Relaxed structures from a DFT study of the surface groups on GaN(0001), with three F for every four top Ga atoms

They can include metastable forms, forms that only their symmetry keeps from distorting, and reference structures, such as a clean host or a free molecule. Many lattices were held, and may come from another functional. Learned potentials proposed many of the starting structures, and made any amorphous part.

A slab (9 F, 48 Ga, 9 H and 48 N atoms), relaxed in r2SCAN+rVV10 with the first 57 atoms held:
114
Lattice="11.0056 0 0 -5.5028 9.5311 0 0 0 21" pbc="T T F"
H 1.827 0.012 4.75
H -0.903 1.589 4.75
H 1.827 3.165 4.75
H 7.33 3.189 4.75
H 4.599 4.766 4.75
H 7.33 6.342 4.75
H 1.827 6.366 4.75
H -0.904 7.943 4.75
H 1.827 9.519 4.75
N 4.586 1.589 5.703
N -0.917 4.766 5.703
N 4.586 7.943 5.703
N 7.339 0.003 5.77
N 10.085 1.589 5.77
N 1.836 3.18 5.77
N 7.339 3.174 5.77
N 4.582 4.766 5.77
N -3.667 6.357 5.77
N 1.836 6.351 5.77
N -0.921 7.943 5.77
N -3.667 9.528 5.77
Ga 3.708 0.068 6.353
Ga 0.917 1.589 6.39
Ga 6.341 1.589 6.353
Ga 3.708 3.109 6.353
Ga -1.795 3.245 6.353
Ga 0.838 4.766 6.353
Ga 6.42 4.766 6.39
Ga -1.795 6.286 6.353
Ga 3.708 6.422 6.353
Ga 0.917 7.943 6.39
Ga 6.341 7.943 6.353
Ga 3.708 9.463 6.353
N 3.668 0 8.309
N 9.171 0 8.309
N 0.917 1.589 8.309
N 6.42 1.589 8.309
N -1.834 3.177 8.309
N 3.669 3.177 8.309
N 0.917 4.766 8.309
N 6.42 4.766 8.309
N -1.834 6.354 8.309
N 3.669 6.354 8.309
N -4.586 7.943 8.309
N 0.917 7.943 8.309
Ga 1.834 0 8.947
Ga 7.337 0 8.947
Ga -0.917 1.589 8.947
Ga 4.586 1.589 8.947
Ga 1.834 3.177 8.947
Ga 7.337 3.177 8.947
Ga -0.917 4.766 8.947
Ga 4.586 4.766 8.947
Ga -3.668 6.354 8.947
Ga 1.834 6.354 8.947
Ga -0.917 7.943 8.947
Ga 4.586 7.943 8.947
N 1.836 0.003 10.903
N -0.915 1.59 10.938
N 4.614 1.596 10.871
N 1.825 3.146 10.87
N 7.334 3.183 10.903
N -0.938 4.745 10.871
N 4.567 4.787 10.87
N -3.678 6.381 10.87
N 1.831 6.354 10.903
N -0.886 7.936 10.87
N 4.586 7.942 10.94
N 1.832 9.529 10.938
Ga 3.698 0.001 11.48
Ga 3.668 3.177 11.469
Ga 0.902 4.74 11.48
Ga 6.404 4.793 11.486
Ga -1.834 6.355 11.469
Ga 9.171 0 11.611
Ga 0.927 1.578 11.603
Ga 6.424 1.603 11.595
Ga 9.156 3.181 11.595
Ga 3.653 6.351 11.596
Ga 0.921 7.929 11.603
Ga -4.576 7.954 11.596
N 3.794 0 13.376
N 3.668 3.178 13.371
N 0.855 4.657 13.376
N 6.357 4.875 13.38
N -1.834 6.356 13.371
N 9.171 0.001 13.59
N 0.967 1.559 13.597
N 6.422 1.648 13.59
N 9.12 3.206 13.591
N 3.617 6.326 13.591
N 0.919 7.885 13.597
N -4.536 7.973 13.591
Ga 4.538 1.636 14.091
Ga 1.899 3.196 14.093
Ga 4.569 4.701 14.093
Ga -0.934 4.831 14.091
Ga -3.604 6.337 14.093
Ga -0.966 7.897 14.093
Ga 2.044 0 14.178
Ga 7.314 0.002 14.192
Ga -0.907 1.61 14.193
Ga 7.233 3.358 14.178
Ga 1.73 6.173 14.178
Ga 4.597 7.922 14.19
F 3.105 1.439 15.425
F 5.457 3.554 15.425
F 2.448 4.538 15.426
F 7.952 4.996 15.425
F -0.046 5.974 15.425
F -2.402 8.093 15.426
F 6.996 0.008 15.94
F -0.753 1.887 15.941
F 4.756 7.646 15.938

A slab (9 F, 48 Ga, 9 H and 48 N atoms), relaxed in rev-vdW-DF2 with the first 57 atoms held:
114
Lattice="11.0056 0 0 -5.5028 9.5311 0 0 0 21" pbc="T T F"
H 1.827 0.012 4.75
H -0.903 1.589 4.75
H 1.827 3.165 4.75
H 7.33 3.189 4.75
H 4.599 4.766 4.75
H 7.33 6.342 4.75
H 1.827 6.366 4.75
H -0.904 7.943 4.75
H 1.827 9.519 4.75
N 4.586 1.589 5.703
N -0.917 4.766 5.703
N 4.586 7.943 5.703
N 7.339 0.003 5.77
N 10.085 1.589 5.77
N 1.836 3.18 5.77
N 7.339 3.174 5.77
N 4.582 4.766 5.77
N -3.667 6.357 5.77
N 1.836 6.351 5.77
N -0.921 7.943 5.77
N -3.667 9.528 5.77
Ga 3.708 0.068 6.353
Ga 0.917 1.589 6.39
Ga 6.341 1.589 6.353
Ga 3.708 3.109 6.353
Ga -1.795 3.245 6.353
Ga 0.838 4.766 6.353
Ga 6.42 4.766 6.39
Ga -1.795 6.286 6.353
Ga 3.708 6.422 6.353
Ga 0.917 7.943 6.39
Ga 6.341 7.943 6.353
Ga 3.708 9.463 6.353
N 3.668 0 8.309
N 9.171 0 8.309
N 0.917 1.589 8.309
N 6.42 1.589 8.309
N -1.834 3.177 8.309
N 3.669 3.177 8.309
N 0.917 4.766 8.309
N 6.42 4.766 8.309
N -1.834 6.354 8.309
N 3.669 6.354 8.309
N -4.586 7.943 8.309
N 0.917 7.943 8.309
Ga 1.834 0 8.947
Ga 7.337 0 8.947
Ga -0.917 1.589 8.947
Ga 4.586 1.589 8.947
Ga 1.834 3.177 8.947
Ga 7.337 3.177 8.947
Ga -0.917 4.766 8.947
Ga 4.586 4.766 8.947
Ga -3.668 6.354 8.947
Ga 1.834 6.354 8.947
Ga -0.917 7.943 8.947
Ga 4.586 7.943 8.947
N 1.836 0.002 10.916
N -0.915 1.589 10.95
N 4.614 1.595 10.883
N 1.825 3.147 10.882
N 7.334 3.182 10.916
N -0.937 4.744 10.883
N 4.568 4.786 10.882
N -3.678 6.379 10.882
N 1.831 6.353 10.916
N -0.886 7.936 10.882
N 1.833 9.529 10.95
N 4.586 7.942 10.951
Ga 3.698 0 11.507
Ga 3.669 3.177 11.494
Ga 0.902 4.739 11.508
Ga 6.405 4.791 11.513
Ga -1.834 6.354 11.494
Ga 9.171 0 11.636
Ga 0.926 1.578 11.625
Ga 6.424 1.602 11.619
Ga 9.157 3.18 11.619
Ga 3.655 6.351 11.619
Ga 0.922 7.929 11.625
Ga -4.577 7.953 11.618
N 3.788 0 13.416
N 3.668 3.178 13.406
N 0.857 4.661 13.416
N 6.359 4.87 13.42
N -1.835 6.354 13.406
N 9.171 0 13.629
N 0.96 1.559 13.63
N 6.424 1.641 13.626
N 9.123 3.2 13.626
N 3.62 6.331 13.625
N 0.921 7.89 13.63
N -4.542 7.972 13.625
Ga 4.54 1.636 14.141
Ga 1.898 3.192 14.143
Ga 4.566 4.703 14.143
Ga -0.936 4.828 14.141
Ga -3.605 6.34 14.144
Ga -0.963 7.895 14.142
Ga 2.034 -0.001 14.221
Ga 7.237 3.35 14.222
Ga 1.734 6.18 14.222
Ga 4.596 7.924 14.247
Ga 7.317 0.001 14.251
Ga -0.908 1.606 14.251
F 3.09 1.449 15.491
F 5.455 3.536 15.491
F 2.463 4.545 15.491
F 7.967 4.987 15.491
F -0.047 5.991 15.491
F -2.418 8.082 15.491
F 6.997 0.004 16.011
F -0.75 1.885 16.011
F 4.76 7.642 16.007

A slab (9 F, 48 Ga, 9 H and 48 N atoms), relaxed in PBEsol with the first 57 atoms held:
114
Lattice="11.0056 0 0 -5.5028 9.5311 0 0 0 21" pbc="T T F"
H 1.827 0.012 4.75
H -0.903 1.589 4.75
H 1.827 3.165 4.75
H 7.33 3.189 4.75
H 4.599 4.766 4.75
H 7.33 6.342 4.75
H 1.827 6.366 4.75
H -0.904 7.943 4.75
H 1.827 9.519 4.75
N 4.586 1.589 5.703
N -0.917 4.766 5.703
N 4.586 7.943 5.703
N 7.339 0.003 5.77
N 10.085 1.589 5.77
N 1.836 3.18 5.77
N 7.339 3.174 5.77
N 4.582 4.766 5.77
N -3.667 6.357 5.77
N 1.836 6.351 5.77
N -0.921 7.943 5.77
N -3.667 9.528 5.77
Ga 3.708 0.068 6.353
Ga 0.917 1.589 6.39
Ga 6.341 1.589 6.353
Ga 3.708 3.109 6.353
Ga -1.795 3.245 6.353
Ga 0.838 4.766 6.353
Ga 6.42 4.766 6.39
Ga -1.795 6.286 6.353
Ga 3.708 6.422 6.353
Ga 0.917 7.943 6.39
Ga 6.341 7.943 6.353
Ga 3.708 9.463 6.353
N 3.668 0 8.309
N 9.171 0 8.309
N 0.917 1.589 8.309
N 6.42 1.589 8.309
N -1.834 3.177 8.309
N 3.669 3.177 8.309
N 0.917 4.766 8.309
N 6.42 4.766 8.309
N -1.834 6.354 8.309
N 3.669 6.354 8.309
N -4.586 7.943 8.309
N 0.917 7.943 8.309
Ga 1.834 0 8.947
Ga 7.337 0 8.947
Ga -0.917 1.589 8.947
Ga 4.586 1.589 8.947
Ga 1.834 3.177 8.947
Ga 7.337 3.177 8.947
Ga -0.917 4.766 8.947
Ga 4.586 4.766 8.947
Ga -3.668 6.354 8.947
Ga 1.834 6.354 8.947
Ga -0.917 7.943 8.947
Ga 4.586 7.943 8.947
N 1.835 0.002 10.903
N -0.915 1.589 10.938
N 4.615 1.596 10.87
N 1.825 3.145 10.869
N 7.335 3.181 10.903
N -0.939 4.744 10.87
N 4.567 4.787 10.869
N -3.677 6.381 10.869
N 1.832 6.354 10.903
N -0.885 7.935 10.869
N 4.586 7.942 10.94
N 1.832 9.529 10.938
Ga 3.699 0 11.474
Ga 3.669 3.176 11.467
Ga 0.902 4.739 11.474
Ga 6.405 4.792 11.481
Ga -1.834 6.354 11.467
Ga 9.171 0 11.613
Ga 0.926 1.577 11.604
Ga 6.425 1.601 11.597
Ga 9.157 3.18 11.597
Ga 3.655 6.352 11.597
Ga 0.922 7.929 11.604
Ga -4.577 7.953 11.598
N 3.794 0 13.37
N 3.668 3.177 13.369
N 0.855 4.657 13.369
N 6.357 4.875 13.374
N -1.834 6.355 13.369
N 9.171 0 13.59
N 0.965 1.559 13.598
N 6.422 1.644 13.594
N 9.122 3.204 13.594
N 3.619 6.327 13.593
N 0.919 7.887 13.598
N -4.537 7.972 13.594
Ga 4.538 1.634 14.084
Ga 1.898 3.196 14.086
Ga 4.57 4.7 14.087
Ga -0.932 4.83 14.084
Ga -3.604 6.335 14.087
Ga -0.966 7.897 14.086
Ga 2.044 -0.001 14.166
Ga 7.318 0.001 14.204
Ga -0.909 1.606 14.203
Ga 7.233 3.358 14.166
Ga 1.73 6.171 14.166
Ga 4.595 7.925 14.2
F 3.111 1.437 15.428
F 5.456 3.56 15.428
F 2.442 4.534 15.428
F 7.947 4.999 15.428
F -0.046 5.967 15.428
F -2.396 8.096 15.428
F 4.746 7.664 15.947
F 7.016 0.004 15.951
F -0.762 1.867 15.951
